Relaxed structures: Im-3m Na(110) on I-4 Zr3Te(101)

12 cells of Na(110) on 2 of Zr3Te(101), with [1-10] along [010]; the film is strained by +1.1% and −4.0% in the plane and +0.5% along its normal. The learned potential PET-MAD placed the film on the substrate, for up to three pairs of terminations. DFT then relaxed up to 6 Å on each side of the interface, with the rest of the substrate held and the rest of the film rigid, and the same atoms of each slab alone.

The interface (Na48Te24Zr72), relaxed in r2SCAN+rVV10:
144
Lattice="-7.5818 8.4667 0 -9.4549 -8.4667 0 0 0 38.4" pbc="T T F"
Te -14.575 -2.321 6.566
Te -6.057 -2.321 6.566
Zr -12.55 3.32 6.801
Zr -4.032 3.32 6.801
Te -10.636 -5.367 6.976
Te -9.699 3.099 6.976
Zr -12.884 0.11 7.052
Zr -4.365 0.11 7.052
Zr -8.809 -2.941 7.43
Zr -7.872 5.525 7.43
Zr -11.934 -2.827 8.043
Zr -3.416 -2.827 8.043
Zr -10.117 0.14 8.165
Zr -1.599 0.14 8.165
Te -14.236 1.984 8.687
Te -5.717 1.984 8.687
Zr -15.718 -0.501 9.014
Zr -7.2 -0.501 9.014
Zr -6.442 -3.585 9.361
Zr -5.506 4.882 9.361
Zr -9.229 -5.41 9.541
Zr -8.293 3.057 9.541
Zr -11.474 2.752 9.56
Zr -2.956 2.752 9.56
Zr -12.516 -0.288 9.961
Zr -3.998 -0.288 9.961
Zr -9.593 -2.205 10.226
Zr -8.657 6.262 10.226
Te -12.482 -3.032 10.868
Te -3.963 -3.032 10.868
Zr -9.257 0.616 11.212
Zr -0.739 0.616 11.212
Zr -14.712 1.771 11.595
Zr -6.193 1.771 11.595
Zr -14.934 -1.432 11.791
Zr -6.416 -1.432 11.791
Te -7.982 -3.921 11.9
Te -7.046 4.546 11.9
Te -11.867 1.402 12.227
Te -3.349 1.402 12.227
Zr -10.696 -4.791 12.413
Zr -9.76 3.676 12.413
Zr -5.29 -4.446 13.006
Zr -4.353 4.02 13.006
Zr -11.912 -1.468 13.222
Zr -3.394 -1.468 13.222
Te -16.098 0.348 13.757
Te -7.579 0.348 13.757
Zr -9.104 -2.095 14.055
Zr -8.167 6.372 14.055
Zr -8.29 -5.265 14.504
Zr -7.353 3.201 14.504
Zr -10.226 1.312 14.611
Zr -1.707 1.312 14.611
Zr -13.438 1.065 14.696
Zr -4.92 1.065 14.696
Zr -14.407 -1.959 14.966
Zr -5.888 -1.959 14.966
Zr -11.458 -3.887 15.26
Zr -10.522 4.579 15.26
Te -5.831 -4.723 15.876
Te -4.892 3.753 15.871
Zr -11.076 -1.116 16.357
Zr -2.532 -1.125 16.385
Zr -16.633 0.063 16.711
Zr -8.101 0.085 16.69
Te -9.855 -5.62 16.905
Zr -8.333 -3.087 16.884
Te -8.919 2.846 16.945
Zr -7.386 5.357 16.881
Te -13.72 -0.239 17.242
Te -5.175 -0.238 17.237
Zr -3.113 2.008 17.432
Zr -11.627 2.006 17.457
Zr -7.219 -6.104 18.141
Zr -13.771 -3.111 18.148
Zr -5.248 -3.124 18.148
Zr -6.246 2.38 18.135
Zr -10.965 -3.737 18.907
Zr -10.061 4.673 19.003
Te -9.343 -1.304 19.052
Te -8.377 7.058 19.094
Zr -10.328 -6.906 19.481
Zr -3.512 -0.522 19.601
Zr -12.049 -0.439 19.585
Zr -9.318 1.653 19.619
Zr -6.624 -0.645 19.682
Zr -15.142 -0.594 19.756
Zr -7.624 -3.635 20.082
Zr -12.459 2.889 20.127
Zr -3.776 2.94 20.142
Zr -6.595 4.753 20.149
Zr -4.854 -2.761 21.032
Zr -13.261 -2.66 21.013
Te -6.679 1.913 21.038
Te -7.898 -6.432 21.061
Na -9.343 6.132 22.25
Na -10.409 -4.167 22.38
Na -10.324 -0.61 22.438
Na -4.27 0.23 22.786
Na -13.426 0.443 22.805
Na -0.983 1.041 22.882
Na -10.76 3.017 22.912
Na -7.233 -1.144 23.034
Na -6.265 6.476 23.241
Na -6.717 -4.607 23.33
Na -4.318 3.532 23.438
Na -7.614 3.083 23.603
Na -12.27 -1.817 25.417
Na -4.999 -2.754 25.566
Na -8.74 -2.494 25.932
Na -2.111 -0.307 25.935
Na -8.469 -5.944 26.002
Na -9.18 1.007 25.975
Na -11.788 -5.278 26.107
Na -5.657 0.721 26.094
Na -12.528 1.964 26.073
Na -9.323 4.703 26.075
Na -15.619 -0.745 26.257
Na -5.87 4.243 26.356
Na -9.978 -7.237 29.058
Na -6.826 -4.415 29.058
Na -10.297 -3.709 29.058
Na -13.769 -3.004 29.058
Na -3.675 -1.593 29.058
Na -7.146 -0.887 29.058
Na -10.617 -0.182 29.058
Na -14.088 0.524 29.058
Na -3.994 1.935 29.058
Na -7.466 2.641 29.058
Na -10.937 3.346 29.058
Na -7.785 6.168 29.058
Na -8.402 -5.822 32.028
Na -11.873 -5.117 32.028
Na -5.25 -3 32.028
Na -8.721 -2.294 32.028
Na -12.193 -1.589 32.028
Na -15.664 -0.883 32.028
Na -2.099 -0.178 32.028
Na -5.57 0.528 32.028
Na -9.041 1.233 32.028
Na -12.512 1.939 32.028
Na -5.889 4.056 32.028
Na -9.361 4.761 32.028

The strained slab of Im-3m Na(110) alone (Na48), relaxed in r2SCAN+rVV10:
48
Lattice="-7.5818 8.4667 0 -9.4549 -8.4667 0 0 0 22.4" pbc="T T F"
Na -10.007 -7.245 6.786
Na -6.847 -4.43 6.791
Na -10.308 -3.716 6.787
Na -13.775 -3.012 6.79
Na -3.677 -1.597 6.777
Na -7.157 -0.904 6.79
Na -10.632 -0.186 6.779
Na -14.113 0.516 6.785
Na -4.027 1.923 6.782
Na -7.493 2.626 6.78
Na -10.96 3.344 6.786
Na -7.799 6.158 6.785
Na -8.434 -5.831 9.704
Na -11.906 -5.123 9.7
Na -5.256 -3.005 9.699
Na -8.733 -2.306 9.707
Na -12.203 -1.597 9.699
Na -15.674 -0.892 9.708
Na -2.113 -0.195 9.703
Na -5.596 0.518 9.705
Na -9.066 1.224 9.701
Na -12.54 1.932 9.703
Na -5.923 4.048 9.697
Na -9.37 4.753 9.703
Na -9.99 -7.24 12.653
Na -6.839 -4.418 12.653
Na -10.31 -3.712 12.653
Na -13.781 -3.007 12.653
Na -3.687 -1.596 12.653
Na -7.158 -0.89 12.653
Na -10.63 -0.185 12.653
Na -14.101 0.521 12.653
Na -4.007 1.932 12.653
Na -7.478 2.638 12.653
Na -10.949 3.343 12.653
Na -7.798 6.165 12.653
Na -8.414 -5.825 15.623
Na -11.886 -5.12 15.623
Na -5.263 -3.003 15.623
Na -8.734 -2.297 15.623
Na -12.205 -1.592 15.623
Na -15.676 -0.886 15.623
Na -2.111 -0.181 15.623
Na -5.582 0.525 15.623
Na -9.054 1.23 15.623
Na -12.525 1.936 15.623
Na -5.902 4.053 15.623
Na -9.373 4.758 15.623

The interface (Na48Te24Zr72), relaxed in r2SCAN+rVV10:
144
Lattice="-7.5818 8.4667 0 -9.4549 -8.4667 0 0 0 38.4" pbc="T T F"
Zr -10.022 0.394 6.55
Zr -1.504 0.394 6.55
Te -14.058 2.025 6.576
Te -5.54 2.025 6.576
Zr -15.854 -0.283 7.314
Zr -7.336 -0.283 7.314
Zr -9.25 -5.645 7.635
Zr -6.614 -3.68 7.643
Zr -8.313 2.822 7.635
Zr -5.678 4.787 7.643
Zr -11.51 2.727 7.894
Zr -2.991 2.727 7.894
Zr -12.435 -0.197 8.014
Zr -3.917 -0.197 8.014
Zr -9.657 -2.19 8.344
Zr -8.72 6.277 8.344
Te -12.526 -2.986 8.746
Te -4.008 -2.986 8.746
Zr -9.299 0.604 9.485
Zr -0.781 0.604 9.485
Zr -14.687 1.751 9.552
Zr -6.168 1.751 9.552
Zr -15.014 -1.484 9.834
Zr -6.496 -1.484 9.834
Te -8.117 -3.983 9.998
Te -7.18 4.483 9.998
Te -11.896 1.421 10.393
Te -3.378 1.421 10.393
Zr -10.821 -4.724 10.536
Zr -9.884 3.743 10.536
Zr -5.383 -4.361 11.059
Zr -4.446 4.106 11.059
Zr -11.952 -1.508 11.286
Zr -3.433 -1.508 11.286
Te -16.098 0.348 11.857
Te -7.579 0.348 11.857
Zr -9.104 -2.095 12.155
Zr -8.167 6.372 12.155
Zr -8.29 -5.265 12.604
Zr -7.353 3.201 12.604
Zr -10.226 1.312 12.712
Zr -1.707 1.312 12.712
Zr -13.438 1.065 12.797
Zr -4.92 1.065 12.797
Zr -14.407 -1.959 13.066
Zr -5.888 -1.959 13.066
Zr -11.458 -3.887 13.361
Zr -10.522 4.579 13.361
Te -5.798 -4.699 13.998
Te -4.861 3.767 13.998
Zr -11.144 -1.097 14.403
Zr -2.626 -1.097 14.403
Zr -16.601 0.1 14.735
Zr -8.082 0.1 14.735
Zr -8.289 -3.109 14.95
Zr -7.353 5.358 14.95
Te -9.856 -5.598 15.06
Te -8.919 2.868 15.06
Te -13.74 -0.275 15.387
Te -5.222 -0.275 15.387
Zr -11.633 1.998 15.573
Zr -3.114 1.998 15.573
Zr -7.178 -6.111 16.209
Zr -6.231 2.358 16.172
Zr -13.794 -3.109 16.326
Zr -5.267 -3.115 16.326
Te -9.434 -1.296 16.911
Te -8.496 7.18 16.918
Zr -10.954 -3.733 17.125
Zr -10.007 4.733 17.138
Zr -10.126 -6.931 17.774
Zr -12.091 -0.368 17.773
Zr -3.572 -0.355 17.776
Zr -9.207 1.524 17.761
Zr -15.302 -0.489 17.947
Zr -6.787 -0.551 17.967
Zr -7.775 -3.581 18.085
Zr -6.843 4.901 18.104
Zr -12.307 2.881 18.339
Zr -3.786 2.919 18.347
Te -6.604 2.295 19.174
Te -7.539 -6.118 19.305
Zr -13.007 -2.792 19.298
Zr -4.464 -2.784 19.288
Zr -10.287 -4.762 19.831
Zr -9.938 -1.655 19.754
Zr -9.011 6.838 19.766
Zr -9.367 3.665 19.857
Te -2.334 1.18 20.235
Te -10.853 1.131 20.263
Zr -13.54 0.165 20.407
Zr -5.009 0.152 20.398
Te -6.128 6.504 20.496
Te -7.064 -2.077 20.551
Zr -8.107 0.627 20.846
Zr -9.088 -7.773 20.96
Na -12.701 3.289 21.747
Na -6.367 3.722 21.919
Na -12.286 -5.144 22.569
Na -8.502 -4.855 22.667
Na -11.996 -1.846 22.732
Na -9.533 5.147 22.924
Na -5.221 -2.247 23.115
Na -2.413 -0.066 23.139
Na -8.762 -1.657 23.328
Na -9.944 1.715 23.369
Na -6.435 6.997 23.477
Na -6.029 0.971 23.641
Na -13.901 1.118 24.126
Na -9.69 -6.951 25.421
Na -7.557 3.226 25.831
Na -10.542 -3.518 25.941
Na -7.013 -4.068 25.954
Na -14.03 -2.623 26.048
Na -3.882 2.323 26.024
Na -11.205 3.738 25.965
Na -11.177 0.024 26.112
Na -4.145 -1.168 26.185
Na -8.345 6.585 26.209
Na -7.649 -0.461 26.275
Na -8.713 -5.467 29.023
Na -12.184 -4.762 29.023
Na -5.561 -2.645 29.023
Na -9.033 -1.94 29.023
Na -12.504 -1.234 29.023
Na -15.975 -0.528 29.023
Na -2.41 0.177 29.023
Na -5.881 0.883 29.023
Na -9.352 1.588 29.023
Na -12.824 2.294 29.023
Na -6.201 4.41 29.023
Na -9.672 5.116 29.023
Na -10.289 -6.874 31.993
Na -7.137 -4.052 31.993
Na -10.608 -3.347 31.993
Na -14.08 -2.641 31.993
Na -3.986 -1.23 31.993
Na -7.457 -0.524 31.993
Na -10.928 0.181 31.993
Na -14.399 0.887 31.993
Na -4.305 2.298 31.993
Na -7.776 3.003 31.993
Na -11.248 3.709 31.993
Na -8.096 6.531 31.993

The interface (Na48Te24Zr72), relaxed in r2SCAN+rVV10:
144
Lattice="-7.5818 8.4667 0 -9.4549 -8.4667 0 0 0 38.4" pbc="T T F"
Zr -11.765 -3.022 6.529
Zr -10.828 5.444 6.529
Zr -10.073 0.281 6.69
Zr -1.555 0.281 6.69
Te -14.114 2.004 6.817
Te -5.595 2.004 6.817
Zr -15.836 -0.332 7.495
Zr -7.317 -0.332 7.495
Zr -9.317 -5.56 7.744
Zr -6.368 -3.63 7.738
Zr -8.38 2.907 7.744
Zr -5.431 4.837 7.738
Zr -11.515 2.807 8.055
Zr -2.997 2.807 8.055
Zr -12.488 -0.296 8.162
Zr -3.969 -0.296 8.162
Zr -9.717 -2.181 8.589
Zr -8.781 6.286 8.589
Te -12.547 -2.974 9.231
Te -4.028 -2.974 9.231
Zr -9.289 0.629 9.628
Zr -0.77 0.629 9.628
Zr -14.733 1.725 9.779
Zr -6.214 1.725 9.779
Te -8.047 -3.991 10.12
Zr -15.009 -1.478 10.074
Zr -6.49 -1.478 10.074
Te -7.11 4.476 10.12
Te -11.901 1.407 10.563
Te -3.383 1.407 10.563
Zr -10.752 -4.741 10.743
Zr -9.816 3.725 10.743
Zr -5.391 -4.442 11.331
Zr -4.455 4.025 11.331
Zr -11.918 -1.444 11.567
Zr -3.4 -1.444 11.567
Te -16.098 0.348 12.065
Te -7.579 0.348 12.065
Zr -9.104 -2.095 12.363
Zr -8.167 6.372 12.363
Zr -8.29 -5.265 12.812
Zr -7.353 3.201 12.812
Zr -10.226 1.312 12.92
Zr -1.707 1.312 12.92
Zr -13.438 1.065 13.005
Zr -4.92 1.065 13.005
Zr -14.407 -1.959 13.274
Zr -5.888 -1.959 13.274
Zr -11.458 -3.887 13.569
Zr -10.522 4.579 13.569
Te -5.798 -4.699 14.206
Te -4.861 3.767 14.206
Zr -11.144 -1.097 14.611
Zr -2.626 -1.097 14.611
Zr -16.601 0.1 14.943
Zr -8.082 0.1 14.943
Zr -8.289 -3.109 15.158
Zr -7.353 5.358 15.158
Te -9.856 -5.598 15.268
Te -8.919 2.868 15.268
Te -5.223 -0.254 15.575
Te -13.741 -0.246 15.581
Zr -11.632 2.007 15.765
Zr -3.119 1.999 15.75
Zr -7.187 -6.124 16.473
Zr -6.254 2.342 16.479
Zr -13.847 -3.119 16.57
Zr -5.32 -3.138 16.579
Te -9.411 -1.298 17.129
Te -8.467 7.145 17.136
Zr -10.999 -3.723 17.334
Zr -10.063 4.729 17.373
Zr -10.189 -6.923 17.847
Zr -3.559 -0.377 17.943
Zr -9.231 1.577 17.872
Zr -12.074 -0.336 17.953
Zr -15.261 -0.55 18.082
Zr -6.751 -0.54 18.061
Zr -7.812 -3.62 18.383
Zr -6.852 4.859 18.42
Zr -12.37 2.831 18.62
Zr -3.878 2.848 18.569
Te -7.802 -6.333 19.507
Zr -12.991 -2.753 19.52
Zr -4.514 -2.799 19.548
Te -6.835 2.145 19.526
Zr -10.045 -1.784 19.929
Zr -9.125 6.721 19.943
Zr -10.502 -4.744 20.024
Zr -9.535 3.773 20.122
Te -2.182 1.068 20.44
Zr -4.903 0.163 20.535
Zr -13.351 0.255 20.533
Te -10.57 1.047 20.497
Te -7.146 -1.76 20.708
Te -6.136 6.697 20.762
Na -4.958 3.62 21.789
Na -7.465 -4.51 22.109
Na -9.146 -7.731 22.446
Na -7.851 1.677 22.671
Na -3.388 -2.464 22.837
Na -11.824 2.758 22.808
Na -7.768 5.317 23.04
Na -11.057 -4.048 23.183
Na -13.709 -1.585 23.341
Na -10.397 -0.72 23.251
Na -3.252 1.03 23.453
Na -6.46 -1.326 23.634
Na -7.786 -6.585 25.501
Na -5.395 3.355 25.568
Na -8.492 -3.167 25.945
Na -1.719 -1.119 25.931
Na -9.101 3.751 25.856
Na -4.971 -3.78 26.02
Na -12.074 1.033 26.004
Na -11.258 -6.011 26.241
Na -15.438 -1.653 26.238
Na -8.582 0.334 26.177
Na -11.901 -2.453 26.281
Na -5.042 -0.124 26.312
Na -9.574 -8.074 29.087
Na -6.422 -5.252 29.087
Na -9.893 -4.547 29.087
Na -13.365 -3.841 29.087
Na -3.271 -2.43 29.087
Na -6.742 -1.724 29.087
Na -10.213 -1.019 29.087
Na -13.684 -0.313 29.087
Na -3.59 1.098 29.087
Na -7.062 1.803 29.087
Na -10.533 2.509 29.087
Na -7.381 5.331 29.087
Na -7.998 -6.659 32.057
Na -11.469 -5.954 32.057
Na -4.846 -3.837 32.057
Na -8.317 -3.132 32.057
Na -11.789 -2.426 32.057
Na -15.26 -1.72 32.057
Na -1.694 -1.015 32.057
Na -5.166 -0.309 32.057
Na -8.637 0.396 32.057
Na -12.108 1.102 32.057
Na -5.485 3.218 32.057
Na -8.957 3.924 32.057
